Relaxed structures from a DFT study of an O vacancy in amorphous In-Ga-Zn oxide (In:Ga:Zn = 4:1:1)

They can include metastable forms and reference structures, such as a clean host or a free molecule. Learned potentials proposed many of the starting structures, and made any amorphous part.

A periodic cell (Ga12In48O101Zn12, charge +2), relaxed in HSE06:
173
Lattice="13.239 0 0 0 13.239 0 0 0 13.239" pbc="T T T"
O 6.115 7.663 0.241
O 10.838 10.87 0.31
O 9.195 7.319 0.412
O 4.291 9.985 0.36
O 1.502 1.667 0.452
O 11.227 5.036 0.538
In 1.043 3.803 0.781
O 6.827 11.161 0.766
O 3.853 0.029 0.886
Zn 8.958 1.824 0.938
O 8.896 13.159 0.881
In 4.038 7.95 1.041
O 11.912 8.288 0.96
O 0.514 5.962 1.339
Ga 11.95 6.518 1.294
In 12.939 0.996 1.417
In 4.762 4.442 1.377
In 0.222 9.527 1.573
In 4.865 11.636 1.554
O 2.984 3.367 1.74
In 7.611 7.04 1.745
O 8.68 5.046 1.751
O 6.196 2.872 1.993
O 3.425 6.117 1.977
Ga 7.798 12.153 1.984
In 2.699 1.201 2.205
O 12.751 2.989 2.213
In 10.889 11.643 2.169
O 1.868 8.576 2.338
In 10.687 4.159 2.42
O 6.172 5.678 2.515
O 1.081 13.096 2.484
O 11.366 0.305 2.57
O 9.303 2.532 2.717
O 6.436 12.973 2.799
O 9.063 11.257 2.942
O 11.202 6.122 2.978
O 12.542 10.708 3.014
Ga 5.895 1.449 3.121
O 4.65 8.334 3.075
In 7.504 4.067 3.217
In 1.32 6.644 3.204
O 7.751 8.439 3.298
O 4.088 11.117 3.374
O 4.227 0.934 3.608
Zn 2.798 3.803 3.713
In 4.487 6.29 3.846
In 2.935 9.336 3.994
In 10.628 1.499 4.106
O 1.182 4.79 4.065
O 2.008 2.093 4.181
O 4.552 4.255 4.2
In 0.233 12.483 4.212
O 13.046 7.763 4.267
In 0.052 3.118 4.384
Ga 11.321 7.142 4.446
In 8.782 9.885 4.403
O 11.092 3.583 4.524
In 6.117 8.72 4.538
O 6.729 2.203 4.641
O 10.577 8.848 4.705
O 2.654 7.062 4.849
O 12.568 1.182 4.926
O 1.416 10.435 4.94
Ga 4.995 11.327 4.95
O 8.187 5.034 4.969
O 6.744 10.693 5.048
Ga 3.199 0.874 5.127
In 12.659 9.667 5.065
O 9.558 0.226 5.292
O 5.51 7.02 5.498
O 4.275 9.668 5.61
O 12.166 11.629 5.624
Zn 5.351 3.368 5.664
O 1.68 13.138 5.654
In 7.867 1.113 5.975
O 4.152 12.543 6.008
In 9.887 4.567 6.121
O 10.79 6.551 6.137
O 4.077 1.983 6.406
O 9.185 10.578 6.358
Zn 2.369 11.396 6.38
In 7.133 6.131 6.51
Ga 2.223 6.353 6.532
O 7.892 8.145 6.487
O 0.694 3.117 6.554
In 10.509 12.186 6.725
In 0.411 1.03 6.841
O 8.806 2.726 6.872
In 9.908 8.571 6.896
Zn 2.598 3.066 7.098
O 0.502 5.923 7.1
Zn 4.627 8.29 7.051
O 12.119 8.962 7.086
Zn 7.315 10.933 7.106
O 6.857 12.968 7.148
O 6.067 4.303 7.161
O 3.175 4.88 7.17
Zn 12.318 7.084 7.488
O 11.325 3.916 7.567
O 2.874 7.687 7.649
In 4.91 0.517 7.683
Ga 13.116 4.301 7.73
O 11.918 0.656 7.792
O 8.651 5.326 7.959
O 5.729 9.809 7.981
O 1.453 11.367 8.038
O 5.848 6.931 8.132
In 10.406 2.149 8.15
O 9.547 0.174 8.315
O 1.98 1.331 8.257
O 11.059 11.032 8.524
In 7.457 3.568 8.572
In 4.65 5.249 8.608
In 13.038 10.296 8.563
In 7.092 8.449 8.828
O 6.256 1.673 8.935
O 9.195 8.284 8.992
O 7.922 11.044 9.07
O 4.059 12.56 9.066
In 7.722 13.218 9.237
O 11.562 6.732 9.277
O 0.395 4.002 9.46
O 8.984 2.62 9.642
In 9.613 6.078 9.643
O 0.514 8.61 9.641
In 4.822 10.721 9.601
In 1.937 12.691 9.599
In 11.336 12.93 9.588
Zn 1.817 2.684 9.722
In 2.501 7.897 9.661
O 6.099 4.468 10.013
In 9.626 10.176 9.978
O 3.492 3.594 10.061
O 13.106 11.898 10.189
O 3.672 6.304 10.25
O 3.232 9.654 10.284
Zn 5.235 2.668 10.441
O 11.397 1.662 10.531
Ga 12.343 7.844 10.54
O 6.304 8.25 10.756
O 1.316 1.21 10.89
O 10.621 4.617 10.925
Ga 10.017 2.842 11.124
O 10.378 11.91 11.093
In 12.712 4.742 11.169
O 11.236 9.18 11.162
O 7.633 0.114 11.283
O 8.272 5.93 11.283
Ga 3.376 4.882 11.417
O 5.699 11.194 11.366
In 6.213 6.292 11.483
O 2.594 12.08 11.497
Zn 5.739 13.07 11.641
O 4.667 1.347 11.672
Ga 12.917 1.529 11.685
O 12.932 6.683 11.802
O 8.553 9.967 12.002
In 12.341 11.402 12.106
O 1.791 4.864 12.301
In 2.649 10.144 12.252
In 2.852 0.663 12.397
In 8.755 12.03 12.387
O 12.845 3.164 12.476
In 6.425 9.569 12.475
O 4.856 5.02 12.567
O 2.644 8.026 12.669
O 12.403 0.172 12.822
O 9.252 3.01 12.755
In 9.348 5.215 12.925
Zn 1.33 6.729 12.911
In 10.202 8.942 13.023
O 0.673 10.401 13.028

A periodic cell (Ga12In48O101Zn12, charge +2), relaxed in r2SCAN:
173
Lattice="13.239 0 0 0 13.239 0 0 0 13.239" pbc="T T T"
O 6.064 7.684 0.272
O 4.198 9.931 0.33
O 10.777 10.95 0.301
O 1.509 1.695 0.42
O 9.23 7.286 0.358
O 11.22 5.019 0.487
In 1.035 3.829 0.749
O 3.879 0.058 0.841
O 8.726 13.216 0.946
Zn 8.848 1.881 0.981
In 3.964 7.934 1.038
O 11.878 8.319 0.966
O 6.638 11.26 1.088
Ga 11.904 6.531 1.234
O 0.491 5.992 1.299
In 12.955 0.991 1.398
In 4.795 4.442 1.417
In 4.627 11.56 1.55
In 0.226 9.502 1.602
O 2.986 3.395 1.73
O 8.646 5.024 1.68
In 7.627 7.003 1.677
O 6.255 2.877 1.947
O 3.392 6.136 2.004
In 2.72 1.233 2.175
O 12.775 3 2.199
In 10.875 11.671 2.202
Ga 7.73 12.249 2.197
O 1.946 8.572 2.268
O 11.286 0.383 2.449
In 10.71 4.134 2.378
O 1.121 13.071 2.428
O 6.168 5.718 2.573
O 9.283 2.571 2.754
O 11.17 6.114 2.931
O 12.54 10.728 2.994
O 9.06 11.227 2.954
O 4.664 8.37 3.144
O 7.836 8.473 3.134
Ga 5.96 1.551 3.188
In 1.333 6.627 3.166
In 7.534 4.102 3.252
O 4.027 11.128 3.44
O 7.029 0.08 3.48
O 4.31 0.885 3.506
Zn 2.791 3.805 3.709
In 4.463 6.323 3.894
In 2.923 9.298 4.044
In 10.673 1.491 4.095
O 1.19 4.791 4.07
O 2.073 2.06 4.164
O 4.536 4.283 4.16
O 13.052 7.77 4.155
In 0.358 12.398 4.194
In 0.082 3.09 4.38
Ga 11.34 7.11 4.412
In 8.819 9.845 4.416
O 11.139 3.571 4.516
In 6.3 8.593 4.485
O 6.693 2.462 4.678
O 10.628 8.836 4.696
O 12.65 1.115 4.86
O 8.232 5.146 4.947
O 2.622 7.11 4.886
O 1.354 10.423 4.856
Ga 4.982 11.293 5.005
Ga 3.313 0.857 5.086
In 12.639 9.647 5.061
O 6.683 10.585 5.077
O 9.64 0.207 5.295
O 5.427 7.107 5.598
O 12.205 11.623 5.617
O 1.834 13.044 5.63
In 7.81 1.015 5.68
Zn 5.296 3.479 5.697
O 3.935 9.911 5.85
O 4.394 12.712 5.939
In 9.889 4.543 6.092
O 10.839 6.533 6.121
O 7.989 8.157 6.114
O 4.092 2.043 6.381
O 9.19 10.58 6.381
Zn 2.435 11.222 6.38
O 0.706 3.07 6.534
In 7.178 6.21 6.527
Ga 2.242 6.363 6.584
In 10.554 12.169 6.724
In 0.496 0.929 6.788
O 8.774 2.654 6.771
In 9.935 8.555 6.873
Zn 2.601 3.064 7.102
O 6.077 4.41 7.143
O 3.217 4.874 7.147
O 0.514 5.894 7.089
Zn 4.613 8.406 7.089
O 12.168 8.922 7.093
Zn 7.327 10.974 7.106
O 6.963 12.989 7.158
Zn 12.323 7.038 7.499
O 11.315 3.89 7.554
In 4.969 0.565 7.664
O 11.971 0.637 7.746
Ga 13.111 4.256 7.697
O 2.964 7.597 7.784
O 8.684 5.311 7.909
In 10.385 2.086 8.041
O 5.717 9.877 7.977
O 1.409 11.437 7.963
O 2.021 1.336 8.239
O 5.995 7.023 8.192
O 9.618 0.095 8.351
In 7.468 3.544 8.486
O 11.102 10.993 8.526
In 4.699 5.334 8.582
In 13.089 10.258 8.575
O 6.256 1.71 8.936
O 9.165 8.291 8.927
In 7.072 8.621 8.998
O 7.88 10.977 9.123
O 4.088 12.604 9.052
In 7.768 0.068 9.233
O 11.55 6.73 9.288
O 0.385 4.01 9.442
O 8.954 2.515 9.582
In 9.566 6.099 9.62
In 1.966 12.705 9.562
In 11.412 12.933 9.57
Zn 1.82 2.709 9.689
O 0.552 8.587 9.715
In 4.878 10.806 9.671
In 2.577 7.879 9.833
O 6.128 4.47 9.978
In 9.66 10.21 9.961
O 3.485 3.617 10.053
O 3.205 9.756 10.203
O 13.156 11.866 10.193
O 3.877 6.322 10.348
Zn 5.256 2.724 10.427
O 11.407 1.667 10.507
Ga 12.324 7.852 10.556
O 6.189 8.384 10.847
O 1.317 1.234 10.854
O 10.533 4.585 10.891
Ga 9.968 2.779 11.081
In 12.635 4.743 11.127
O 10.402 11.927 11.077
O 8.213 6.019 11.249
O 11.204 9.195 11.167
O 7.689 0.135 11.292
Ga 3.408 4.857 11.444
In 6.128 6.348 11.449
O 5.668 11.285 11.501
O 2.6 12.116 11.488
O 4.707 1.424 11.685
Ga 12.922 1.548 11.664
Zn 5.806 13.166 11.72
O 12.832 6.675 11.845
O 8.49 10.037 12.115
In 12.339 11.402 12.107
In 2.585 10.162 12.182
In 2.869 0.72 12.348
O 1.79 4.897 12.266
O 12.833 3.181 12.456
O 2.62 7.993 12.472
In 8.853 12.098 12.456
O 4.873 5.006 12.608
In 6.39 9.643 12.598
O 9.216 2.974 12.725
O 12.415 0.176 12.79
In 9.324 5.189 12.853
Zn 1.282 6.744 12.864
O 0.654 10.374 13.032
In 10.163 8.984 13.052

A periodic cell (Ga12In48O101Zn12, charge +2), relaxed in HSE06:
173
Lattice="13.239 0 0 0 13.239 0 0 0 13.239" pbc="T T T"
O 9.227 7.292 0.349
O 6.083 7.715 0.312
O 4.225 9.948 0.332
O 10.818 10.916 0.296
O 1.528 1.677 0.436
O 11.227 5.021 0.518
In 1.053 3.812 0.76
O 3.849 0.027 0.86
O 11.902 8.302 0.943
O 8.784 13.196 0.908
Zn 8.94 1.859 0.96
In 3.992 7.95 1.063
O 6.643 11.316 1.06
O 0.496 5.979 1.326
Ga 11.922 6.526 1.262
In 12.978 0.988 1.427
In 4.785 4.478 1.411
In 0.225 9.51 1.581
In 4.647 11.556 1.556
O 2.999 3.399 1.729
O 8.65 5.044 1.694
In 7.637 7.02 1.678
O 6.221 2.925 1.977
O 3.416 6.149 2.014
In 2.731 1.233 2.183
O 12.795 2.992 2.205
In 10.883 11.668 2.177
Ga 7.752 12.275 2.167
O 1.905 8.584 2.321
In 10.715 4.148 2.401
O 11.308 0.365 2.461
O 1.129 13.087 2.468
O 6.172 5.739 2.571
O 9.32 2.574 2.73
O 11.168 6.122 2.944
O 9.071 11.251 2.947
O 12.537 10.724 2.977
O 7.842 8.489 3.133
Ga 5.96 1.571 3.191
In 7.523 4.128 3.243
In 1.318 6.639 3.187
O 4.653 8.385 3.163
O 7.056 0.12 3.434
O 4.036 11.125 3.433
O 4.312 0.906 3.515
Zn 2.799 3.812 3.7
In 4.462 6.338 3.896
In 10.689 1.495 4.082
O 1.191 4.795 4.07
In 2.911 9.314 4.052
O 2.081 2.068 4.169
O 4.522 4.318 4.205
O 13.041 7.756 4.209
In 0.356 12.401 4.213
In 0.092 3.099 4.375
Ga 11.324 7.118 4.423
In 8.824 9.864 4.394
O 11.141 3.571 4.514
In 6.31 8.596 4.47
O 6.697 2.462 4.685
O 10.614 8.842 4.684
O 12.655 1.134 4.86
O 2.621 7.102 4.876
O 1.335 10.432 4.864
O 8.219 5.128 4.959
In 12.621 9.654 5.046
Ga 4.969 11.293 5.005
Ga 3.306 0.864 5.094
O 6.666 10.577 5.078
O 9.653 0.258 5.318
O 5.445 7.122 5.581
O 12.184 11.626 5.6
In 7.82 1.04 5.687
Zn 5.299 3.477 5.711
O 1.818 13.061 5.657
O 3.919 9.93 5.849
O 4.399 12.726 5.925
In 9.879 4.544 6.094
O 10.809 6.537 6.119
O 7.984 8.15 6.108
O 4.085 2.039 6.402
O 9.191 10.59 6.352
Zn 2.406 11.226 6.389
O 0.705 3.088 6.533
In 7.174 6.212 6.53
Ga 2.229 6.353 6.562
In 10.548 12.179 6.717
In 0.472 0.967 6.786
O 8.763 2.667 6.781
In 9.909 8.562 6.861
Zn 2.598 3.071 7.106
O 0.507 5.901 7.106
Zn 4.618 8.411 7.062
O 12.129 8.94 7.079
Zn 7.329 10.965 7.097
O 6.967 12.997 7.141
O 6.077 4.414 7.163
O 3.202 4.887 7.181
O 11.313 3.88 7.535
Zn 12.307 7.053 7.469
In 4.983 0.558 7.652
O 11.957 0.647 7.748
Ga 13.103 4.262 7.702
O 2.929 7.645 7.702
O 8.67 5.313 7.921
In 10.37 2.09 8.025
O 5.709 9.871 8.012
O 1.428 11.382 8.009
O 5.973 7.026 8.177
O 1.964 1.337 8.257
O 9.613 0.111 8.352
In 7.461 3.546 8.499
O 11.093 11.014 8.517
In 4.697 5.343 8.586
In 13.057 10.27 8.562
O 6.265 1.696 8.934
O 9.135 8.299 8.91
In 7.049 8.605 9.011
O 4.057 12.607 9.012
O 7.91 10.984 9.098
In 7.764 0.024 9.214
O 11.523 6.745 9.256
O 0.378 4.002 9.443
O 8.985 2.57 9.572
In 9.58 6.076 9.617
In 1.939 12.716 9.561
In 11.392 12.943 9.571
Zn 1.806 2.696 9.721
In 2.514 7.879 9.708
O 0.517 8.595 9.674
In 4.795 10.812 9.65
In 9.667 10.198 9.942
O 6.104 4.478 9.987
O 3.479 3.585 10.092
O 13.13 11.885 10.192
O 3.741 6.313 10.277
O 3.229 9.667 10.254
Zn 5.233 2.684 10.425
O 11.411 1.647 10.542
Ga 12.311 7.834 10.531
O 1.319 1.21 10.885
O 10.584 4.596 10.894
O 6.255 8.285 10.871
Ga 9.997 2.804 11.071
In 12.671 4.729 11.141
O 11.169 9.15 11.143
O 10.41 11.902 11.074
O 7.689 0.101 11.261
O 8.253 5.95 11.256
Ga 3.394 4.875 11.429
O 5.685 11.229 11.438
In 6.192 6.278 11.452
O 2.619 12.078 11.456
O 4.7 1.361 11.681
Ga 12.924 1.537 11.69
Zn 5.816 13.114 11.708
O 12.887 6.665 11.791
O 8.489 10.032 12.13
In 12.353 11.428 12.113
In 2.596 10.131 12.202
O 1.804 4.884 12.297
In 2.869 0.67 12.359
In 8.848 12.079 12.426
O 12.862 3.178 12.464
O 4.869 5.04 12.592
O 2.619 8.013 12.623
In 6.392 9.616 12.571
O 9.245 2.983 12.714
O 12.43 0.176 12.827
In 9.351 5.183 12.879
Zn 1.295 6.729 12.884
In 10.175 8.972 13.036
O 0.662 10.394 13.028

A periodic cell (Ga12In48O101Zn12), relaxed in r2SCAN:
173
Lattice="13.239 0 0 0 13.239 0 0 0 13.239" pbc="T T T"
O 6.945 5.287 0.22
O 10.609 10.876 0.329
O 11.108 4.985 0.505
O 9.008 7.317 0.474
O 5.841 7.999 0.456
O 3.699 10.045 0.546
O 1.726 1.965 0.703
O 4.101 0.076 0.756
In 0.688 3.887 0.812
O 11.723 8.296 0.915
O 6.843 11.737 0.885
In 5.102 4.627 1.028
In 3.733 7.932 0.991
Zn 8.789 1.801 1.063
O 0.396 6.015 1.11
Ga 11.813 6.524 1.102
O 9.15 13.092 1.285
In 13.064 0.865 1.376
O 6.833 1.617 1.353
In 4.827 11.477 1.381
In 0.077 9.499 1.532
In 7.334 7.06 1.731
O 3.549 5.867 1.832
O 4.475 2.884 2.084
O 8.936 5.175 2.126
In 2.886 1.01 2.212
O 12.557 2.788 2.188
In 10.668 11.625 2.25
O 1.587 8.335 2.291
Ga 7.772 12.344 2.369
O 1.252 12.936 2.381
In 10.785 4.135 2.489
O 11.676 0.087 2.749
O 6.155 5.492 2.819
Ga 5.808 1.618 2.871
O 9.358 2.517 2.859
O 11.639 6.079 2.996
O 4.165 8.266 3.036
O 12.382 10.626 2.981
O 1.259 4.431 3.108
O 8.909 11.105 3.147
Zn 3.08 3.721 3.182
In 0.886 6.483 3.179
O 7.372 8.452 3.324
O 5.086 11.076 3.347
In 7.736 4.168 3.404
O 4.431 0.579 3.606
O 6.951 0.017 3.753
In 4.38 6.249 3.853
O 2.247 2.07 4.038
In 10.819 1.488 4.08
In 0.217 12.403 4.121
In 2.479 8.947 4.177
O 6.646 2.585 4.317
In 0.225 3.009 4.276
In 5.584 9.173 4.26
Ga 11.257 7.12 4.467
O 13.01 7.752 4.487
O 11.267 3.608 4.57
In 8.52 9.659 4.61
O 3.973 4.369 4.742
O 10.449 8.785 4.692
O 2.373 6.836 4.773
O 1.227 10.452 4.792
Ga 5.702 12.127 4.79
O 12.741 1.153 4.918
In 12.456 9.713 5.045
Ga 3.285 0.758 5.114
O 8.304 5.177 5.091
O 9.683 0.303 5.291
O 5.418 7.283 5.345
O 6.708 10.614 5.36
In 7.853 1.166 5.521
O 1.754 13.023 5.536
Zn 5.378 3.365 5.593
O 3.829 9.661 5.613
O 12.103 11.671 5.634
O 4.24 12.498 5.929
Zn 2.796 3.482 6.206
In 9.944 4.571 6.206
O 10.8 6.53 6.163
Zn 2.594 11.182 6.233
O 4.098 1.967 6.348
In 6.983 6.234 6.334
O 0.875 3.058 6.399
O 9.131 10.553 6.521
Ga 2.137 6.461 6.608
O 7.978 8.063 6.613
O 6.721 13.058 6.59
In 10.429 12.193 6.744
In 0.519 0.875 6.832
O 8.76 2.678 6.777
O 0.405 5.837 6.917
Zn 4.54 8.441 7.012
O 6.05 4.337 7.065
In 9.935 8.609 7.091
O 12.095 8.973 7.088
O 3.016 5.013 7.278
Zn 7.23 11.045 7.27
Zn 12.335 7.072 7.402
O 11.398 3.787 7.537
In 4.961 0.446 7.638
Ga 13.208 4.179 7.612
O 2.673 7.913 7.574
O 11.927 0.612 7.742
O 1.492 11.268 7.878
O 8.683 5.27 7.971
O 5.655 6.914 7.964
In 10.367 2.07 8.109
O 5.756 9.758 8.113
O 1.974 0.956 8.319
O 9.493 0.142 8.391
In 7.48 3.531 8.429
In 13.023 10.322 8.517
In 4.591 5.21 8.58
O 10.984 11.011 8.575
In 7.053 8.22 8.747
O 6.27 1.648 8.907
O 9.113 8.478 9.104
O 4.273 12.483 9.139
O 11.489 6.916 9.161
O 0.51 3.9 9.325
O 7.604 11.445 9.265
Zn 1.913 2.526 9.441
In 2.11 12.431 9.532
In 9.745 5.915 9.626
In 2.49 8.071 9.649
In 11.341 12.901 9.579
In 7.807 0.329 9.673
O 8.893 2.438 9.707
O 0.461 8.711 9.739
O 3.499 3.554 9.874
O 6.142 4.384 9.887
In 5.193 10.788 9.915
O 3.344 6.261 10.026
In 9.403 10.357 10.015
O 3.21 9.888 10.216
O 13.108 11.85 10.183
Zn 5.213 2.659 10.351
O 11.401 1.58 10.526
Ga 12.23 7.932 10.531
O 10.832 4.358 10.564
O 6.411 7.751 10.697
O 1.394 1.402 10.982
In 12.822 4.634 11.055
O 10.191 12.033 11.139
Ga 10.042 2.803 11.161
Ga 3.132 4.849 11.198
O 8.52 5.725 11.227
O 11.155 9.289 11.215
In 6.412 5.831 11.473
O 2.611 12.205 11.548
Ga 12.93 1.492 11.63
O 7.518 0.217 11.738
O 12.711 6.64 11.728
O 4.744 1.71 11.885
O 8.379 9.99 12.005
In 6.289 9.306 12.111
In 12.131 11.319 12.058
O 1.567 4.818 12.155
In 2.426 10.213 12.161
In 2.927 0.853 12.333
O 4.583 4.995 12.281
O 12.701 3.087 12.498
O 2.51 8.022 12.456
Zn 1.185 6.749 12.688
In 8.664 12.014 12.721
O 12.537 0.097 12.788
O 9.279 2.938 12.809
Zn 6.097 0.898 12.942
In 10.002 8.919 13.007
O 0.49 10.362 12.976
In 9.071 5.125 13.162

A periodic cell (Ga12In48O101Zn12), relaxed in HSE06:
173
Lattice="13.239 0 0 0 13.239 0 0 0 13.239" pbc="T T T"
O 6.945 5.344 0.222
O 10.627 10.864 0.324
O 11.092 4.987 0.523
O 9.013 7.335 0.494
O 5.842 8.086 0.467
O 3.669 10.084 0.575
O 1.721 1.962 0.741
O 4.028 0.053 0.78
In 0.693 3.876 0.826
O 11.737 8.275 0.891
O 6.82 11.791 0.855
In 5.108 4.686 1.028
In 3.744 7.98 1.008
Zn 8.802 1.81 1.069
O 0.384 5.991 1.132
Ga 11.804 6.511 1.135
O 9.158 13.089 1.244
O 6.839 1.582 1.342
In 13.06 0.864 1.409
In 4.829 11.489 1.385
In 0.061 9.495 1.526
In 7.317 7.125 1.709
O 3.579 5.917 1.829
O 4.508 2.942 2.071
O 8.939 5.133 2.127
In 2.856 0.99 2.232
O 12.566 2.79 2.201
In 10.671 11.632 2.229
O 1.547 8.343 2.332
Ga 7.765 12.385 2.331
O 1.227 12.94 2.423
In 10.781 4.12 2.499
O 11.661 0.085 2.755
Ga 5.797 1.657 2.842
O 6.17 5.557 2.814
O 9.383 2.497 2.864
O 11.611 6.074 3.008
O 12.362 10.614 2.97
O 1.266 4.443 3.135
O 4.144 8.293 3.054
O 8.904 11.141 3.111
Zn 3.092 3.716 3.188
In 0.875 6.487 3.194
O 7.363 8.485 3.324
O 5.127 11.1 3.34
In 7.714 4.219 3.418
O 4.429 0.623 3.591
O 6.962 0.032 3.742
In 4.377 6.273 3.851
O 2.251 2.078 4.047
In 10.829 1.486 4.086
In 2.459 8.947 4.195
In 0.211 12.395 4.15
O 6.652 2.609 4.29
In 0.226 3.013 4.274
In 5.575 9.193 4.258
Ga 11.235 7.119 4.471
O 12.986 7.742 4.499
O 11.27 3.6 4.572
In 8.528 9.704 4.563
O 3.99 4.391 4.734
O 10.424 8.78 4.679
O 2.361 6.843 4.781
O 1.202 10.444 4.803
Ga 5.736 12.139 4.794
O 12.751 1.159 4.914
In 12.431 9.706 5.032
Ga 3.293 0.759 5.114
O 8.287 5.179 5.116
O 9.697 0.333 5.319
O 5.417 7.298 5.34
O 6.715 10.607 5.36
In 7.859 1.176 5.479
Zn 5.377 3.364 5.591
O 3.818 9.668 5.606
O 12.078 11.661 5.613
O 1.754 13.037 5.555
O 4.249 12.506 5.904
Zn 2.8 3.485 6.201
In 9.934 4.573 6.211
O 10.783 6.521 6.157
Zn 2.582 11.185 6.234
In 6.957 6.237 6.338
O 4.099 1.962 6.354
O 0.87 3.073 6.396
O 9.137 10.553 6.485
O 6.718 13.076 6.538
Ga 2.131 6.454 6.613
O 7.968 8.026 6.666
In 10.427 12.19 6.742
In 0.516 0.905 6.831
O 8.745 2.671 6.758
O 0.405 5.85 6.969
Zn 4.545 8.446 7.008
O 6.051 4.336 7.065
In 9.906 8.621 7.086
O 12.056 8.978 7.077
O 3.029 5.014 7.272
Zn 7.241 11.016 7.271
Zn 12.301 7.075 7.403
O 11.391 3.778 7.527
In 4.984 0.424 7.618
Ga 13.199 4.179 7.62
O 2.686 7.901 7.569
O 11.934 0.635 7.745
O 1.486 11.231 7.893
O 8.701 5.222 7.991
O 5.654 6.9 7.974
In 10.351 2.062 8.067
O 5.762 9.74 8.131
O 9.514 0.144 8.388
O 1.919 0.948 8.352
In 7.472 3.513 8.414
In 13.005 10.315 8.512
In 4.585 5.213 8.588
O 10.997 11.038 8.56
In 7.057 8.204 8.756
O 6.279 1.624 8.894
O 9.094 8.562 9.082
O 4.261 12.445 9.084
O 11.433 6.92 9.16
O 7.633 11.466 9.233
O 0.503 3.888 9.328
Zn 1.904 2.518 9.481
In 2.104 12.416 9.512
In 7.822 0.324 9.648
In 9.774 5.815 9.633
In 2.46 8.06 9.62
In 11.357 12.912 9.574
O 8.914 2.439 9.683
O 0.434 8.68 9.687
O 3.499 3.556 9.884
O 6.141 4.363 9.873
In 5.151 10.763 9.912
O 3.326 6.265 10.031
In 9.406 10.385 10.004
O 3.195 9.838 10.243
O 13.098 11.841 10.185
Zn 5.201 2.641 10.348
Ga 12.217 7.912 10.518
O 11.407 1.544 10.581
O 10.876 4.312 10.568
O 6.459 7.709 10.704
O 1.404 1.416 11.04
In 12.854 4.612 11.069
O 10.217 12.017 11.133
Ga 10.046 2.78 11.16
Ga 3.148 4.854 11.208
O 8.552 5.681 11.236
O 11.163 9.269 11.22
In 6.449 5.791 11.452
O 2.613 12.188 11.513
O 7.573 0.215 11.703
Ga 12.936 1.482 11.673
O 12.758 6.617 11.678
O 4.759 1.623 11.852
O 8.39 10 12.01
In 6.31 9.3 12.065
In 12.143 11.32 12.058
O 1.595 4.806 12.18
In 2.425 10.209 12.175
In 2.937 0.816 12.341
O 4.62 4.965 12.265
O 12.721 3.091 12.517
O 2.495 8.034 12.53
Zn 1.188 6.732 12.711
In 8.684 12.012 12.699
O 12.561 0.086 12.826
O 9.269 2.943 12.797
Zn 6.153 0.885 12.906
In 10.014 8.917 12.996
O 0.49 10.366 12.984
In 9.067 5.126 13.185
